Relaxed surfaces of V3N5Mo4Pd4 (P-6m2)

Miller indices refer to the conventional cell with roughly a = 2.8 Å, c = 26.9 Å. A slab's termination, or an adsorbate's site, needn't be the most stable one. Unless it was free, the lattice is the bulk crystal's, which may come from another functional.

A (0001) slab (4 Mo, 5 N, 4 Pd and 3 V atoms), relaxed in r2SCAN with the first 10 atoms held:
16
Lattice="2.7977 0 0 -1.3989 2.4229 0 0 0 39.0645" pbc="T T F"
V 0 0 12.171
N 1.399 0.808 13.478
V 0 0 14.785
N 1.399 0.808 16.1
Mo 0 0 17.499
Pd 1.399 0.808 19.667
Pd 0 1.615 22.009
Mo 0 0 24.18
N 0 1.615 25.585
V 0 0 26.892
Pd 1.399 0.808 7.272
Mo 0 0 9.446
N 1.399 0.808 10.858
N 0 1.615 28.197
Mo 0 0 29.613
Pd 0 1.615 31.787
